Relaxed surfaces of Zn22Mg2S23 (Pm)

Miller indices refer to the conventional cell with roughly a = 3.8 Å, b = 11.4 Å, c = 21.4 Å, beta = 90.6°. A slab's termination, or an adsorbate's site, needn't be the most stable one. Unless it was free, the lattice is the bulk crystal's, which may come from another functional.

A (010) slab (2 Mg, 23 S and 22 Zn atoms), relaxed in r2SCAN with the first 15 atoms held:
47
Lattice="3.8195 0 0 0.231 21.3998 0 0 0 23.8575" pbc="T T F"
Zn 1.985 2.729 11.015
S 3.882 6.829 10.972
Zn 1.972 8.169 10.967
S 3.881 12.184 10.954
Zn 1.972 13.524 10.952
S 3.824 17.586 11.025
S 0.084 1.357 11.072
Mg 1.903 19.091 11.156
S 1.979 4.135 12.87
Zn 0.069 5.476 12.87
S 1.972 9.514 12.87
Zn 3.882 10.854 12.87
S 1.956 14.842 12.87
Zn 3.867 16.175 12.87
Zn 0.968 21.248 12.87
S 3.832 1.46 6.997
S 3.884 12.157 7.044
S 3.883 6.702 7.062
S 3.977 17.505 7.059
Zn 1.922 2.5 7.555
Zn 1.973 7.773 7.593
Zn 1.974 13.219 7.592
Zn 2.067 18.566 7.603
Zn 0.011 0.254 8.971
Zn 0.061 5.48 9.03
Zn 3.882 10.876 8.972
Zn 3.9 16.293 9.029
S 1.971 4.129 9.139
S 1.973 9.521 9.055
S 1.987 14.933 9.094
S 2.136 20.311 9.056
S 0.069 1.405 14.617
S 3.833 17.623 14.703
Mg 1.92 19.131 14.724
Zn 1.973 2.764 14.779
S 3.886 6.823 14.78
Zn 1.974 8.182 14.846
S 3.861 12.212 14.779
Zn 1.948 13.562 14.863
Zn 0.079 5.054 16.224
Zn 3.832 15.924 16.227
Zn 3.875 10.485 16.263
Zn 4.001 21.323 16.333
S 1.989 3.976 16.754
S 1.965 9.424 16.803
S 1.924 14.865 16.779
S 2.093 20.274 16.87

A (100) slab (6 Mg, 69 S and 66 Zn atoms), relaxed in r2SCAN with the first 47 atoms held:
141
Lattice="11.421 0 0 0 21.401 0 0 0 24.0988" pbc="T T F"
S 1.846 3.734 10.979
S 9.575 3.734 10.979
Zn 0 5.144 11.037
S 5.71 3.746 11.13
Zn 3.779 5.059 11.059
Zn 7.642 5.059 11.059
S 1.917 9.135 11.095
S 5.71 9.102 11.095
S 9.504 9.135 11.095
Zn 0 10.464 11.11
Zn 3.824 10.476 11.109
Zn 7.597 10.476 11.109
S 1.898 14.49 11.153
S 5.71 14.545 11.154
S 9.523 14.49 11.153
Zn 0 15.843 11.174
Zn 3.778 15.863 11.165
Zn 7.643 15.863 11.165
S 5.71 19.776 11.161
S 1.799 19.961 11.234
S 9.622 19.961 11.234
Zn 3.824 21.116 11.166
Zn 7.597 21.116 11.166
Zn 0 0.061 11.903
Mg 1.714 2.209 12.862
Mg 9.707 2.209 12.862
Zn 5.71 2.39 13.034
S 3.796 6.39 12.983
S 7.625 6.39 12.983
S 0 6.456 12.96
Zn 5.71 7.73 12.989
Zn 1.918 7.774 12.99
Zn 9.503 7.774 12.99
S 0 11.784 13.034
S 3.822 11.801 13.034
S 7.599 11.801 13.034
Zn 1.904 13.129 13.048
Zn 9.517 13.129 13.048
Zn 5.71 13.173 13.049
S 3.827 1.02 13.077
S 7.594 1.02 13.077
S 0 17.162 13.099
S 3.753 17.188 13.089
S 7.668 17.188 13.089
Zn 5.71 18.442 13.061
Zn 1.855 18.568 13.119
Zn 9.566 18.568 13.119
S 1.881 3.741 7.021
S 9.54 3.741 7.021
S 5.71 3.666 7.192
S 1.913 9.11 7.163
S 5.71 9.088 7.177
S 9.508 9.11 7.163
S 1.904 14.473 7.215
S 5.71 14.537 7.244
S 9.517 14.473 7.215
S 5.71 19.717 7.179
S 1.734 20.068 7.408
S 9.687 20.068 7.408
Zn 0 4.821 7.598
Zn 3.782 4.724 7.676
Zn 7.639 4.724 7.676
Zn 0 10.152 7.717
Zn 3.815 10.163 7.727
Zn 7.606 10.163 7.727
Zn 0 15.534 7.772
Zn 3.783 15.568 7.79
Zn 7.638 15.568 7.79
Zn 3.824 20.789 7.766
Zn 7.597 20.789 7.766
Zn 0 0.066 8.249
Mg 1.679 2.234 8.944
Mg 9.742 2.234 8.944
S 0 6.507 9.146
Zn 1.917 7.834 9.096
Zn 5.71 7.797 9.101
Zn 9.504 7.834 9.096
Zn 5.71 2.45 9.154
S 3.802 6.452 9.182
S 7.619 6.452 9.182
S 0 11.855 9.234
S 3.818 11.871 9.236
S 7.603 11.871 9.236
Zn 1.903 13.209 9.151
Zn 5.71 13.245 9.16
Zn 9.518 13.209 9.151
Zn 5.71 18.519 9.156
Zn 1.819 18.673 9.209
Zn 9.601 18.673 9.209
S 3.83 1.092 9.287
S 7.591 1.092 9.287
S 0 17.22 9.301
S 3.74 17.274 9.297
S 7.681 17.274 9.297
S 1.843 3.713 14.829
S 9.578 3.713 14.829
S 5.71 3.723 14.948
Zn 0 5.145 14.912
Zn 3.778 5.057 14.939
Zn 7.643 5.057 14.939
S 1.911 9.12 14.903
S 5.71 9.089 14.9
S 9.51 9.12 14.903
Zn 0 10.464 14.997
Zn 3.821 10.466 14.991
Zn 7.6 10.466 14.991
S 1.901 14.478 14.962
S 5.71 14.515 14.959
S 9.52 14.478 14.962
Zn 3.79 15.846 15.038
Zn 7.631 15.846 15.038
S 5.71 19.784 14.98
Zn 0 15.828 15.051
S 1.85 19.91 15.064
S 9.571 19.91 15.064
Zn 3.851 21.16 15.074
Zn 7.57 21.16 15.074
Zn 0 21.311 15.452
Mg 1.765 1.861 16.316
Mg 9.656 1.861 16.316
Zn 5.71 7.347 16.368
Zn 1.91 7.391 16.375
Zn 9.511 7.391 16.375
Zn 1.904 12.745 16.437
Zn 9.517 12.745 16.437
Zn 5.71 12.771 16.424
Zn 5.71 2.046 16.492
Zn 1.902 18.118 16.49
Zn 5.71 18.099 16.497
Zn 9.519 18.118 16.49
S 0 6.326 16.91
S 3.795 6.289 16.91
S 7.626 6.289 16.91
S 0 11.677 16.976
S 3.816 11.687 16.964
S 7.605 11.687 16.964
S 0 17.053 17.03
S 3.796 17.051 17.029
S 7.625 17.051 17.029
S 3.817 0.952 17.064
S 7.604 0.952 17.064

A (10-1) slab (6 Mg, 69 S and 66 Zn atoms), relaxed in r2SCAN with the first 52 atoms held:
141
Lattice="11.421 0 0 0 21.6986 0 0 0 25.3355" pbc="T T F"
S 0 12.642 10.642
S 3.822 12.659 10.638
S 7.599 12.659 10.638
Zn 3.824 0.432 10.927
Zn 7.597 0.432 10.927
S 5.71 20.811 11.158
S 1.799 21.006 11.198
S 9.622 21.006 11.198
Zn 5.71 8.643 11.312
Zn 1.918 8.687 11.304
Zn 9.503 8.687 11.304
S 3.796 7.323 11.541
S 7.625 7.323 11.541
S 0 7.384 11.507
Zn 0 0.903 11.592
Zn 0 16.942 11.864
Zn 3.778 16.96 11.851
Zn 7.643 16.96 11.851
S 1.898 15.606 12.081
S 9.523 15.606 12.081
S 5.71 15.661 12.072
Mg 1.714 3.186 12.158
Mg 9.707 3.186 12.158
Zn 5.71 3.395 12.296
S 3.827 2.054 12.579
S 7.594 2.054 12.579
Zn 0 11.636 12.747
Zn 3.824 11.647 12.744
Zn 7.597 11.647 12.744
S 1.917 10.325 12.966
S 5.71 10.292 12.972
S 9.504 10.325 12.966
Zn 5.71 19.832 13.263
Zn 1.855 19.967 13.299
Zn 9.566 19.967 13.299
S 0 18.579 13.526
S 3.753 18.603 13.511
S 7.668 18.603 13.511
Zn 3.779 6.306 13.649
Zn 7.642 6.306 13.649
Zn 0 6.386 13.612
S 1.846 4.988 13.803
S 9.575 4.988 13.803
S 5.71 5.026 13.949
Zn 1.904 14.6 14.186
Zn 5.71 14.644 14.179
Zn 9.517 14.6 14.186
S 0 13.273 14.409
S 3.822 13.291 14.405
S 7.599 13.291 14.405
Zn 3.824 1.064 14.694
Zn 7.597 1.064 14.694
S 5.71 19.927 7.207
S 1.745 20.352 7.386
S 9.676 20.352 7.386
S 0 6.549 7.623
Zn 3.846 21.07 7.6
Zn 7.575 21.07 7.6
S 3.802 6.509 7.657
S 7.619 6.509 7.657
Zn 0 0.059 7.954
Zn 1.908 7.635 7.976
Zn 5.71 7.6 8.004
Zn 9.513 7.635 7.976
S 1.904 14.859 8.2
S 5.71 14.932 8.215
S 9.517 14.859 8.2
Zn 0 16.006 8.565
Zn 3.781 16.044 8.575
Zn 7.64 16.044 8.575
S 3.834 1.387 8.685
S 7.587 1.387 8.685
Mg 1.549 2.119 8.957
Mg 9.872 2.119 8.957
Zn 5.71 2.561 9.029
S 1.913 9.667 9.034
S 9.508 9.667 9.034
S 5.71 9.64 9.053
Zn 0 10.809 9.429
Zn 3.818 10.818 9.438
Zn 7.603 10.818 9.438
Zn 5.71 19.195 9.455
Zn 1.823 19.349 9.49
Zn 9.598 19.349 9.49
S 0 17.947 9.743
S 3.74 18.001 9.729
S 7.681 18.001 9.729
Zn 0 5.719 9.847
Zn 3.744 5.683 9.869
Zn 7.677 5.683 9.869
S 1.852 4.298 9.964
S 9.569 4.298 9.964
S 5.71 4.444 10.173
Zn 1.904 14.024 10.373
Zn 9.517 14.024 10.373
Zn 5.71 14.065 10.372
S 5.71 21.453 14.85
S 1.778 21.662 14.873
S 9.643 21.662 14.873
S 0 8.047 15.201
S 3.79 7.981 15.239
S 7.631 7.981 15.239
Zn 5.71 9.333 15.234
Zn 1.921 9.389 15.227
Zn 9.5 9.389 15.227
Zn 0 1.675 15.371
Zn 0 17.602 15.74
Zn 3.786 17.613 15.723
Zn 7.635 17.613 15.723
S 1.898 16.275 15.805
S 5.71 16.316 15.795
S 9.522 16.275 15.805
Mg 1.868 3.868 16.069
Mg 9.553 3.868 16.069
Zn 5.71 3.847 16.277
S 3.819 2.557 16.386
S 7.602 2.557 16.386
Zn 1.893 20.186 16.619
Zn 9.528 20.186 16.619
Zn 3.817 12.149 16.671
Zn 7.604 12.149 16.671
Zn 0 12.15 16.676
Zn 5.71 20.117 16.695
S 1.908 10.907 16.848
S 5.71 10.883 16.834
S 9.513 10.907 16.848
Zn 3.8 6.523 17.026
Zn 7.621 6.523 17.026
Zn 0 6.636 16.994
S 0 19.23 17.375
S 3.774 19.221 17.38
S 7.647 19.221 17.38
Zn 5.71 14.794 17.54
Zn 1.903 14.77 17.561
Zn 9.518 14.77 17.561
S 1.856 5.632 17.728
S 9.565 5.632 17.728
S 5.71 5.632 17.774
S 0 13.87 18.272
S 3.816 13.878 18.255
S 7.605 13.878 18.255
